Relaxed structures: amorphous SiO2/HfO2 with an oxide layer of 50% Ho and 50% Zr

Each slab has the added oxide between SiO2 below and HfO2 above. Learned potentials melted, quenched and relaxed it. DFT then relaxed only its middle, for up to 12 steps.

A slab (Hf24Ho4O110Si24Zr4), relaxed in r2SCAN:
166
Lattice="10.5 0 0 0 10.5 0 0 0 29" pbc="T T F"
O 0.204 5.249 5.17
O 2.096 7.242 5.303
O 9.776 2.42 5.424
O 10 7.893 5.525
O 7.37 8.236 5.508
O 7.091 1.838 5.57
O 4.869 7.239 5.639
O 8.949 10.359 5.633
Si 0.604 6.722 5.79
Si 10.411 3.842 6.006
Si 8.625 1.405 6.056
Si 3.409 7.758 6.147
Si 8.78 8.806 6.106
O 4.255 3.054 6.175
O 3.461 9.398 6.172
Si 6.324 7.329 6.36
Si 5.748 2.313 6.457
O 7.015 5.874 6.55
O 1.421 3.504 6.589
O 9.135 4.276 6.919
O 5.224 0.851 6.979
Si 2.862 2.906 7.096
Si 3.783 0.12 7.203
O 2.651 1.291 7.165
O 6.499 3.457 7.329
Si 7.624 4.631 7.373
O 0.657 6.54 7.407
O 3.221 7.095 7.626
O 8.755 1.414 7.699
O 6.136 8.044 7.824
O 8.639 8.682 7.755
Si 1.826 6.92 8.449
O 3.176 3.6 8.555
Si 7.291 8.768 8.714
O 3.758 9.966 8.664
O 7.843 4.937 8.937
O 7.026 10.352 8.962
Si 8.325 0.853 9.135
O 1.153 8.329 9.205
O 2.084 5.787 9.552
O 9.64 10.456 9.633
O 7.771 2.189 9.894
Si 2.744 4.332 9.905
Si 0.533 9.653 10.013
Si 3.338 0.009 10.115
O 1.74 0.251 10.082
Si 8.122 3.802 10.118
O 7.419 8.178 10.221
O 9.691 3.723 10.413
O 4.213 1.264 10.585
O 1.67 3.454 10.684
O 4.041 4.402 10.867
O 3.634 9.406 11.327
O 7.277 4.31 11.365
O 4.082 6.838 11.386
Si 0.337 3.748 11.541
O 0.329 9.346 11.608
Si 7.26 8.82 11.725
O 7.096 10.425 11.76
Si 4.12 5.391 12.149
Zr 5.41 0.998 12.166
Si 4.306 8.178 12.204
O 0.274 5.15 12.304
O 5.893 8.326 12.443
O 0.315 2.504 12.609
O 8.539 8.29 12.59
O 5.943 2.666 12.921
Si 6.685 4.12 12.858
Si 9.999 8.867 12.948
O 5.502 5.235 12.977
O 2.912 5.314 13.177
O 4.196 0.395 13.585
O 0.675 7.931 13.568
O 3.522 8.19 13.61
Ho 2.052 9.927 13.566
O 7.77 4.204 13.988
Zr 1.122 5.874 13.968
O 9.968 10.113 13.987
Si 0.688 2.478 14.198
O 1.908 1.463 14.528
O 0.804 3.982 14.787
O 9.848 2.065 15.025
O 9.826 6.182 15.041
Ho 9.007 4.177 15.621
Ho 3.987 0.74 15.739
O 2.456 9.529 15.705
O 2.186 6.157 15.818
Ho 3.786 7.712 15.769
Hf 9.176 0.362 15.866
O 7.804 9.291 15.861
O 5.086 9.447 16.029
Hf 8.962 7.552 16.165
O 7.494 6.192 16.254
O 7.692 1.712 16.352
O 10.287 9.22 16.584
Zr 6.433 9.365 17.508
O 2.651 0.853 17.57
O 5.309 0.909 17.635
O 0.014 1.003 17.599
O 2.784 3.984 17.637
O 10.307 6.873 17.597
O 5.233 7.394 17.637
Zr 1.513 9.561 17.584
O 0.224 4.089 17.697
O 8.058 4.104 17.703
Hf 1.621 5.759 17.689
O 2.512 7.762 17.73
O 5.574 4.085 17.834
Hf 6.867 2.349 18.051
Hf 1.531 2.492 18.144
Hf 6.767 5.819 18.07
O 7.889 7.907 18.161
O 7.817 0.155 18.417
Hf 4.103 0.676 19.307
Hf 9.441 0.714 19.326
Hf 4.149 4.136 19.269
Hf 9.403 4.156 19.287
O 2.978 5.869 19.28
Hf 9.476 7.422 19.338
Hf 4.002 7.686 19.284
O 2.884 9.524 19.376
O 8.291 2.415 19.522
O 10.466 9.337 19.549
O 2.958 2.392 19.599
O 8.203 5.804 19.558
O 5.45 9.365 19.573
O 5.514 2.33 19.784
O 0.296 2.4 19.775
O 0.281 5.825 19.791
O 5.451 5.898 19.777
O 4.34 0.616 21.415
O 9.591 0.617 21.414
O 4.34 4.116 21.416
O 9.591 4.115 21.411
O 4.34 7.615 21.413
O 9.589 7.621 21.413
O 1.619 0.62 21.608
O 6.869 0.613 21.613
O 1.619 4.119 21.61
O 6.867 4.112 21.61
O 1.618 7.621 21.605
O 6.868 7.617 21.611
Hf 0.504 2.369 21.896
Hf 5.753 2.363 21.9
Hf 0.504 5.87 21.893
Hf 5.754 5.864 21.898
Hf 0.501 9.37 21.894
Hf 5.753 9.365 21.899
Hf 3.088 0.617 23
Hf 8.341 0.615 23.002
Hf 3.09 4.118 23.001
Hf 8.341 4.114 22.997
Hf 3.088 7.618 22.997
Hf 8.34 7.617 22.999
O 1.943 2.369 23.425
O 4.385 2.365 23.373
O 7.194 2.366 23.427
O 9.636 2.369 23.37
O 1.944 5.87 23.42
O 4.386 5.869 23.373
O 7.196 5.864 23.422
O 9.637 5.87 23.367
O 1.937 9.369 23.424
O 4.379 9.365 23.367
O 7.189 9.366 23.432
O 9.632 9.37 23.369

A slab (Hf24Ho4O110Si24Zr4), relaxed in r2SCAN:
166
Lattice="10.5 0 0 0 10.5 0 0 0 29" pbc="T T F"
O 7.592 0.254 5.139
O 5.003 0.852 5.13
O 8.409 8.034 5.144
O 2.281 0.068 5.416
O 10.147 10.115 5.365
O 7.334 5.437 5.517
O 4.732 4.597 5.579
O 6.743 2.852 5.685
Si 8.635 9.6 5.667
Si 6.46 1.243 5.8
Si 3.574 0.929 5.928
O 3.147 2.494 5.883
O 2.041 4.934 5.853
O 9.927 5.965 5.95
Si 8.407 6.592 5.975
Si 6.264 4.363 6.135
Si 3.355 4.049 6.268
Si 0.918 10.482 6.314
Si 0.693 5.272 6.721
O 0.814 1.424 7.036
O 8.428 9.501 7.276
O 3.861 0.274 7.404
O 6.341 0.931 7.392
O 0.218 3.897 7.385
O 7.872 6.981 7.467
O 0.94 9.397 7.518
O 5.873 8.886 7.583
O 6.105 4.55 7.766
O 3.555 4.084 7.893
O 1.153 6.205 7.948
Si 7.405 8.448 7.972
Si 5.293 10.36 8.044
Si 0.314 2.493 8.127
O 9.287 2.164 8.52
Si 4.897 4.13 8.807
O 1.448 2.615 9.231
Si 0.9 9.523 9.186
O 9.879 10.098 9.47
O 5.301 0.113 9.634
Si 1.051 6.373 9.578
O 7.394 8.304 9.609
O 5.362 5.422 9.707
O 1.339 8.038 9.718
Si 9.236 1.071 9.817
O 1.797 0.176 10.05
O 4.254 3.226 10.012
O 2.252 5.316 10.158
O 7.728 0.973 10.323
O 10.312 6.008 10.498
Si 1.383 1.705 10.569
Si 3.059 4.053 10.828
Si 6.292 0.446 10.892
O 10.294 1.645 10.96
Si 7.111 8.118 11.229
Si 5.597 5.385 11.285
O 2.247 2.774 11.513
O 5.895 6.961 11.592
O 6.49 9.557 11.686
O 5.659 1.616 11.809
O 4.016 5.09 11.783
O 6.476 4.172 11.893
O 8.358 7.695 12.099
Zr 3.297 7.173 12.49
Ho 10.011 6.478 12.603
O 1.465 7.424 12.568
Si 5.996 2.863 12.818
O 4.042 8.765 13.251
O 4.663 3.397 13.63
O 6.977 2.281 13.935
O 8.913 4.851 13.928
O 3.442 5.951 14.072
Si 4.503 4.77 14.556
O 5.936 5.535 14.582
O 0.678 5.611 14.595
O 9.948 9.376 14.618
O 0.666 2.972 14.71
Si 10.246 4.293 14.801
O 6.387 9.595 14.863
O 2.233 10.02 15.008
Hf 4.351 9.413 15.078
Zr 8.161 9.274 15.603
Si 0.783 9.481 15.557
Zr 7.63 5.337 15.716
Zr 6.508 1.768 15.847
O 3.677 4.275 15.869
O 4.582 0.804 15.974
Ho 1.968 1.815 15.962
Ho 2.215 6.326 15.984
O 8.416 7.297 16.024
O 4.049 7.786 16.12
O 9.41 4.211 16.208
O 8.147 0.72 16.329
O 6.591 3.726 16.31
O 0.825 8.098 16.442
O 0.491 0.243 16.562
O 3.181 2.14 17.85
O 0.59 2.488 17.754
O 0.606 5.727 17.75
O 5.874 6.04 17.752
O 5.883 9.349 17.82
O 8.836 9.279 17.789
O 5.84 2.053 17.891
Ho 4.664 4.096 17.887
O 8.473 5.705 17.947
O 3.231 5.987 17.937
Hf 9.739 7.369 17.905
Hf 9.66 0.803 18.02
O 3.255 9.409 18.014
O 8.54 2.467 18.141
Hf 4.611 7.62 18.18
Hf 4.578 0.505 18.306
Hf 9.816 4.089 18.29
O 0.769 0.471 19.337
O 0.774 7.74 19.277
Hf 1.934 2.374 19.433
Hf 7.242 9.307 19.428
Hf 7.104 2.331 19.534
Hf 1.932 5.831 19.453
Hf 7.111 5.845 19.472
Hf 1.964 9.347 19.523
O 6.079 4.082 19.59
O 0.775 4.103 19.735
O 6.037 7.638 19.732
O 6.021 0.492 19.796
O 8.567 0.518 19.831
O 3.273 4.072 19.813
O 8.6 7.558 19.765
O 3.309 7.585 19.918
O 3.295 0.638 19.953
O 8.578 4.162 19.981
O 2.181 2.338 21.564
O 7.43 2.342 21.575
O 2.178 5.842 21.568
O 7.426 5.844 21.581
O 2.177 9.333 21.564
O 7.424 9.337 21.577
O 4.71 2.337 21.765
O 9.957 2.34 21.769
O 4.708 5.838 21.762
O 9.955 5.839 21.769
O 4.706 9.335 21.77
O 9.953 9.335 21.773
Hf 3.596 0.586 22.047
Hf 3.595 4.087 22.047
Hf 3.591 7.586 22.05
Hf 8.845 0.587 22.059
Hf 8.842 4.088 22.061
Hf 8.839 7.587 22.063
Hf 0.935 2.335 23.152
Hf 6.18 2.336 23.159
Hf 0.929 5.836 23.155
Hf 6.174 5.837 23.162
Hf 0.933 9.333 23.154
Hf 6.178 9.335 23.162
O 2.228 0.584 23.518
O 7.475 0.589 23.53
O 2.228 4.083 23.521
O 7.474 4.084 23.536
O 2.228 7.589 23.528
O 7.474 7.591 23.541
O 5.033 0.588 23.581
O 10.288 0.587 23.581
O 5.031 4.089 23.578
O 10.287 4.09 23.583
O 5.031 7.583 23.581
O 10.285 7.584 23.585

A slab (Hf24Ho4O110Si24Zr4), relaxed in r2SCAN:
166
Lattice="10.5 0 0 0 10.5 0 0 0 29" pbc="T T F"
O 1.678 7.81 5.153
O 2.26 10.498 5.386
O 1.025 2.388 5.596
O 9.948 6.637 5.618
O 1.518 5.007 5.651
O 4.038 8.484 5.805
O 7.526 5.428 5.924
Si 1.042 6.544 5.935
Si 2.509 8.99 5.911
Si 2.102 1.363 6.261
O 3.497 2.172 6.251
O 5.747 3.474 6.326
O 9.637 4.157 6.344
O 5.216 6.1 6.286
O 5.687 0.768 6.411
Si 0.705 3.779 6.371
Si 9.001 5.64 6.473
Si 6.244 4.941 6.772
Si 4.938 7.596 6.814
Si 4.978 2.168 6.866
O 6.199 8.6 7.086
O 1.365 6.654 7.534
O 2.074 9.091 7.464
Si 6.011 10.142 7.552
O 1.629 1.094 7.81
O 0.963 3.523 7.973
O 8.922 6.267 7.965
O 7.383 0.137 8.22
O 4.189 7.248 8.182
O 9.574 1.588 8.269
O 6.573 4.87 8.379
O 4.911 2.234 8.509
Si 1.471 7.997 8.459
Si 0.591 2.062 8.613
O 4.709 10.22 8.578
O 10.448 8.305 8.886
Si 8.236 1.189 9.088
Si 6.078 3.399 9.164
O 7.42 2.551 9.321
Si 9.401 7.077 9.302
Si 3.788 7.251 9.739
O 2.236 7.72 9.837
O 1.013 2.013 10.17
O 8.181 7.778 10.173
Si 4.584 10.108 10.184
O 3.907 5.778 10.304
O 10.048 5.991 10.343
O 8.666 0.485 10.428
O 3.234 0.44 10.564
O 5.593 3.841 10.622
O 4.438 8.503 10.554
O 3.14 3.228 10.872
Si 2.384 1.814 11.032
O 5.778 0.027 11.199
Si 4.185 4.436 11.181
O 0.631 10.013 11.18
Si 9.708 0.071 11.578
Si 8.138 8.042 11.791
Si 9.948 5.579 11.933
O 9.284 4.076 12.133
O 8.977 9.311 12.279
Ho 2.235 9.508 12.42
O 9.752 1.383 12.533
O 8.786 6.69 12.498
O 6.666 8.33 12.47
O 2.172 1.399 12.572
O 4.228 4.855 12.702
O 0.82 5.678 12.718
Si 5.878 9.798 12.704
Si 9.368 2.814 13.158
O 4.391 9.692 13.301
O 6.832 0.19 13.65
O 2.643 7.85 13.817
O 7.929 2.577 13.932
O 6.734 5.429 13.86
Ho 2.545 5.665 14.069
O 0.034 3.111 14.26
Ho 5.384 3.948 14.419
O 3.156 3.418 14.492
O 1.299 10.199 14.515
Zr 2.108 1.845 14.637
Zr 7.843 6.697 14.724
Si 7.394 1.228 14.762
O 9.268 8.253 14.802
Zr 3.197 9.137 15.312
O 3.629 0.772 15.534
O 6.131 1.884 15.596
O 4.51 5.455 15.619
O 8.556 0.597 15.701
O 8.88 5.367 15.745
Zr 10.313 9.418 15.815
O 1.344 5.416 15.924
Hf 10.376 4.062 16.075
O 4.502 8.167 16.286
O 1.213 2.26 16.426
O 1.603 8.297 16.365
O 7.025 7.25 16.503
Hf 4.885 1.178 17.249
Hf 5.021 6.478 17.188
O 9.479 3.031 17.525
O 9.905 7.951 17.545
Hf 1.294 6.68 17.613
O 10.347 0.058 17.742
O 6.368 10.345 17.691
O 3.168 10.339 17.813
O 6.603 5.281 17.901
O 10.206 5.399 17.929
Hf 8.35 6.449 17.909
Ho 8.194 1.299 17.977
O 3.141 5.812 18.017
Hf 1.664 1.285 18.143
O 6.191 2.419 18.21
O 3.47 2.46 18.169
O 4.887 7.934 18.971
O 8.053 7.907 19.226
O 1.48 8.024 19.183
O 1.226 2.779 19.35
Hf 2.976 4.17 19.316
Hf 6.486 9.208 19.34
Hf 10.12 9.181 19.254
Hf 6.689 3.921 19.397
Hf 9.991 3.887 19.39
Hf 3.233 9.095 19.397
O 8.354 2.706 19.725
O 8.374 10.381 19.719
O 8.364 5.268 19.759
O 1.352 10.476 19.817
O 4.828 4.76 19.862
O 1.318 5.234 19.858
O 4.816 10.405 19.894
O 3.08 4.014 21.48
O 6.583 4.014 21.482
O 10.083 4.016 21.484
O 3.082 9.264 21.469
O 6.579 9.267 21.47
O 10.082 9.27 21.468
O 3.081 1.291 21.664
O 6.582 1.291 21.668
O 10.082 1.295 21.666
O 3.082 6.538 21.675
O 6.583 6.539 21.674
O 10.082 6.541 21.664
Hf 4.83 0.175 21.95
Hf 1.331 0.176 21.951
Hf 8.332 0.178 21.951
Hf 1.331 5.424 21.964
Hf 4.832 5.425 21.965
Hf 8.332 5.424 21.966
Hf 3.082 2.757 23.06
Hf 6.582 2.757 23.062
Hf 10.082 2.757 23.064
Hf 3.082 8.013 23.056
Hf 6.583 8.013 23.056
Hf 10.082 8.012 23.051
O 4.83 4.05 23.435
O 8.331 4.05 23.438
O 1.333 4.05 23.436
O 1.33 9.303 23.422
O 4.83 9.304 23.423
O 8.328 9.303 23.419
O 1.331 1.607 23.482
O 4.83 1.608 23.48
O 8.332 1.608 23.484
O 1.327 6.863 23.486
O 4.832 6.863 23.489
O 8.335 6.864 23.486

A slab (Hf24Ho4O110Si24Zr4), relaxed in r2SCAN:
166
Lattice="10.5 0 0 0 10.5 0 0 0 29" pbc="T T F"
O 0.426 2.668 5.1
O 3.056 2.138 5.222
O 5.72 2.302 5.165
O 8.345 2.953 5.253
O 6.562 4.777 5.731
Si 6.883 3.196 5.86
Si 4.426 1.811 6.013
Si 9.728 3.36 5.961
Si 1.737 2.535 6.056
O 10.031 4.957 6.086
O 4.343 6.039 6.055
O 3.531 8.483 6.133
O 1.696 6.511 6.234
O 4.562 0.267 6.389
Si 3.181 6.99 6.635
O 1.871 3.975 6.824
Si 5.746 5.693 6.78
Si 0.891 5.282 6.926
O 1.403 1.349 7.132
O 6.633 6.939 7.268
Si 4.098 9.515 7.256
O 4.299 2.592 7.436
O 6.863 2.815 7.455
O 9.836 2.84 7.515
O 9.449 0.381 7.99
Si 0.095 1.511 8.088
O 5.412 4.876 8.141
O 5.341 8.984 8.145
Si 5.512 3.273 8.255
O 3.284 7.019 8.27
O 7.892 8.933 8.317
O 2.936 9.624 8.408
O 0.522 5.616 8.464
Si 6.588 8.017 8.472
Si 8.659 10.088 9.188
Si 2.77 8.218 9.281
O 0.715 1.67 9.596
O 5.448 2.788 9.785
O 1.364 7.653 9.834
O 2.79 3.434 9.944
Si 0.501 6.245 9.924
O 6.355 7.284 9.875
O 7.799 0.579 10.203
O 9.477 6.792 10.189
O 9.618 9.384 10.291
Si 1.861 2.237 10.586
O 3.645 8.583 10.574
Si 4.146 2.904 10.722
O 0.787 5.148 11.024
O 3.348 1.465 11.099
Si 9.367 8.056 11.181
Si 6.52 7.185 11.465
Si 7.863 1.016 11.799
O 6.341 5.671 11.945
O 7.898 7.902 11.864
O 4.475 3.794 12.003
O 1.277 2.344 12.073
Si 3.806 8.392 12.161
O 6.293 1.338 12.303
O 8.868 2.2 12.252
O 5.46 8.133 12.261
O 10.411 7.986 12.399
Ho 10.369 4.008 12.546
O 2.979 7.162 12.688
Si 5.49 4.699 12.931
O 8.223 10.366 12.921
O 3.777 9.755 13.047
Ho 2.689 1.088 13.396
O 6.544 3.644 13.569
O 9.624 5.727 13.726
Si 6.061 2.122 13.762
Si 10.169 7.229 13.82
O 1.516 4.65 13.943
Ho 6.159 9.603 13.883
O 0.707 0.327 14.057
O 4.677 5.396 14.088
Zr 9.383 1.132 14.323
O 4.559 1.845 14.261
Zr 2.874 6.176 14.476
O 10.012 2.996 14.727
O 1.044 7.305 14.677
O 7.019 1.328 14.847
O 9.314 8.242 14.788
O 6.581 7.843 14.91
O 3.554 7.905 15.45
Hf 0.29 4.656 15.604
Ho 0.7 9.303 15.642
O 5.213 10.042 15.871
O 9.405 0.169 16.078
Zr 7.949 7.494 16.156
O 2.617 10.306 16.171
O 2.112 5.333 16.271
O 9.266 5.797 16.317
Si 3.871 9.215 16.284
O 5.771 3.35 16.718
Zr 5.812 1.459 16.775
O 0.294 3.913 17.719
O 8.036 8.866 17.683
O 7.242 6.442 17.794
O 4.202 6.362 17.935
O 3.794 8.997 17.909
O 0.56 9.175 17.878
O 0.628 1.162 17.955
O 7.335 1.196 18.099
O 3.824 3.96 18.117
Hf 5.719 4.918 18.145
Hf 9.297 0.018 18.176
O 4.226 1.218 18.167
O 7.687 4.036 18.176
O 0.547 6.423 18.185
Hf 9.259 5.337 18.345
Hf 2.376 5.418 18.272
Hf 2.325 0.057 18.378
Hf 0.52 2.632 19.407
Hf 7.716 2.653 19.544
Hf 4.232 7.737 19.515
Hf 0.535 7.896 19.529
Hf 7.419 7.862 19.485
Hf 3.832 2.665 19.553
O 9.335 1.46 19.66
O 2.226 1.489 19.824
O 5.763 3.563 19.847
O 5.848 6.479 19.823
O 2.399 6.829 19.759
O 9.146 6.763 19.75
O 2.134 4.019 19.928
O 9.293 9.292 19.914
O 9.379 3.963 19.996
O 5.816 9.103 19.956
O 2.184 9.323 19.968
O 0.523 2.813 21.638
O 4.025 2.814 21.634
O 7.533 2.811 21.638
O 0.522 8.065 21.627
O 4.024 8.066 21.628
O 7.528 8.06 21.63
O 0.522 0.092 21.822
O 4.027 0.092 21.824
O 7.526 0.088 21.819
O 0.521 5.339 21.83
O 4.022 5.338 21.831
O 7.525 5.338 21.83
Hf 2.271 4.224 22.12
Hf 5.773 4.226 22.122
Hf 9.273 4.221 22.125
Hf 2.273 9.477 22.108
Hf 5.775 9.475 22.111
Hf 9.274 9.471 22.108
Hf 0.523 1.556 23.217
Hf 4.026 1.56 23.216
Hf 7.526 1.554 23.217
Hf 0.522 6.813 23.213
Hf 4.021 6.814 23.214
Hf 7.524 6.811 23.216
O 2.273 0.41 23.636
O 5.778 0.41 23.64
O 9.272 0.405 23.637
O 9.274 2.848 23.599
O 2.275 2.851 23.591
O 5.773 2.852 23.591
O 2.271 5.664 23.644
O 5.773 5.666 23.643
O 9.271 5.662 23.647
O 2.27 8.105 23.58
O 5.77 8.106 23.586
O 9.274 8.103 23.586

A slab (Hf24Ho4O110Si24Zr4), relaxed in r2SCAN:
166
Lattice="10.5 0 0 0 10.5 0 0 0 29" pbc="T T F"
O 8.34 2.939 5.184
O 9.342 5.638 5.423
O 2.795 9.296 5.614
O 0.24 7.899 5.748
O 4.373 0.968 5.772
O 0.444 3.66 5.782
Si 9.357 4.074 5.87
O 2.63 5.498 5.888
O 7.881 7.636 6.144
O 5.598 9.187 6.194
O 5.832 3.13 6.312
Si 9.432 7.019 6.291
Si 4.148 9.952 6.319
O 2.979 3.093 6.389
Si 1.805 4.212 6.514
O 5.072 6.774 6.482
Si 1.552 8.604 6.487
Si 4.413 2.364 6.62
Si 7.42 2.819 6.592
Si 6.339 7.835 6.758
Si 3.541 6.37 6.937
O 8.438 3.956 7.268
O 2.469 7.542 7.351
O 0.802 9.751 7.351
O 7.462 1.465 7.526
O 9.897 6.681 7.831
O 3.784 10.035 7.912
O 1.189 4.68 7.971
O 4.423 2.023 8.209
O 3.766 5.393 8.211
O 6.7 7.83 8.336
Si 0.62 0.262 8.59
O 9.77 1.144 8.576
O 1.883 1.278 8.59
Si 3.447 0.871 8.774
Si 0.252 5.694 8.832
Si 8.202 1.289 8.98
Si 4.531 5.655 9.641
O 6.177 5.719 9.6
O 9.78 4.655 9.653
O 7.939 2.623 9.842
Si 6.099 7.372 9.751
O 7.735 10.456 9.758
O 0.908 6.659 9.931
O 4.444 7.286 9.925
O 1.04 9.949 9.965
O 3.534 0.755 10.389
Si 8.926 3.71 10.672
O 4.208 4.651 10.891
O 6.725 8.312 10.877
Si 2.092 0.023 11.094
Si 7.425 9.748 11.204
O 7.824 4.6 11.451
Si 0.845 6.53 11.544
O 9.742 2.812 11.704
Ho 5.245 2.089 11.821
O 2.123 5.642 11.902
O 2.899 9.356 11.875
O 1.378 1.033 12.049
O 8.77 9.329 12.02
O 6.557 0.297 12.063
O 10.147 5.674 12.206
O 0.614 8.013 12.177
Si 3.447 4.881 12.378
O 3.454 3.315 12.863
Si 7.295 4.616 12.978
Si 9.852 8.625 13.021
O 6.296 3.352 13.143
O 6.612 6.048 13.223
Si 3.672 9.72 13.241
O 4.253 0.801 13.276
Ho 10.296 1.616 13.324
O 4.988 8.808 13.411
O 3.91 5.804 13.603
Si 9.788 5.814 13.797
O 9.257 7.382 13.905
O 10.324 9.883 13.924
O 8.627 4.666 14.028
O 8.051 1.383 14.366
Zr 5.42 7 14.478
O 2.728 9.631 14.528
Ho 6.237 10.431 14.561
Hf 3.4 2.395 14.728
O 0.601 5.553 14.712
O 1.627 1.656 14.79
O 6.246 8.5 15.612
Zr 1.136 10.086 15.562
O 4.844 1.345 15.725
O 3.267 4.157 15.715
Zr 2.38 5.944 15.715
O 3.692 7.377 15.666
O 0.675 8.197 16.099
O 10.062 1.016 16.233
Hf 8.201 1.783 16.227
O 5.912 5.798 16.281
O 7.06 0.31 16.785
O 6.686 2.862 17.427
Ho 5.151 7.944 17.407
O 1.359 5.997 17.576
O 1.628 10.294 17.569
Zr 5.247 4.547 17.654
Hf 5.292 1.156 17.788
O 9.214 2.893 17.849
O 4.306 9.892 17.831
O 4.085 2.804 17.866
O 1.255 2.878 17.924
O 3.937 6.119 17.86
O 9.312 6.259 17.898
Hf 0.038 7.935 17.915
O 9.515 9.732 18.062
Hf 0.175 1.128 18.266
Hf 0.104 4.523 18.318
O 6.91 8.092 18.836
O 6.731 4.788 19.12
O 1.547 8.095 19.194
O 6.79 1.027 19.303
Hf 7.792 2.89 19.317
Hf 7.999 9.811 19.337
Hf 2.843 9.861 19.288
Hf 2.735 2.83 19.399
Hf 2.712 6.318 19.394
Hf 7.965 6.418 19.382
O 1.569 1.045 19.727
O 4.082 1.096 19.763
O 9.252 1.149 19.798
O 4.01 4.534 19.829
O 9.201 4.537 19.839
O 1.444 4.635 19.755
O 3.981 8.048 19.805
O 9.25 8.024 19.872
O 2.86 2.825 21.471
O 8.111 2.824 21.461
O 2.861 6.324 21.473
O 8.112 6.324 21.461
O 2.86 9.826 21.472
O 8.111 9.825 21.462
O 0.138 2.821 21.662
O 5.386 2.82 21.667
O 0.139 6.322 21.66
O 5.386 6.319 21.665
O 0.137 9.82 21.663
O 5.385 9.82 21.667
Hf 9.525 1.071 21.947
Hf 9.525 4.571 21.946
Hf 9.525 8.07 21.946
Hf 4.272 1.071 21.959
Hf 4.272 4.57 21.958
Hf 4.274 8.07 21.957
Hf 6.862 2.819 23.048
Hf 6.861 6.319 23.047
Hf 6.862 9.819 23.049
Hf 1.607 2.82 23.054
Hf 1.607 6.32 23.054
Hf 1.608 9.819 23.054
O 2.902 1.073 23.431
O 8.155 1.073 23.419
O 2.902 4.57 23.43
O 8.154 4.572 23.417
O 2.902 8.072 23.428
O 8.154 8.072 23.416
O 0.461 1.07 23.474
O 5.715 1.069 23.48
O 0.461 4.571 23.476
O 5.714 4.57 23.479
O 0.46 8.069 23.476
O 5.714 8.069 23.479
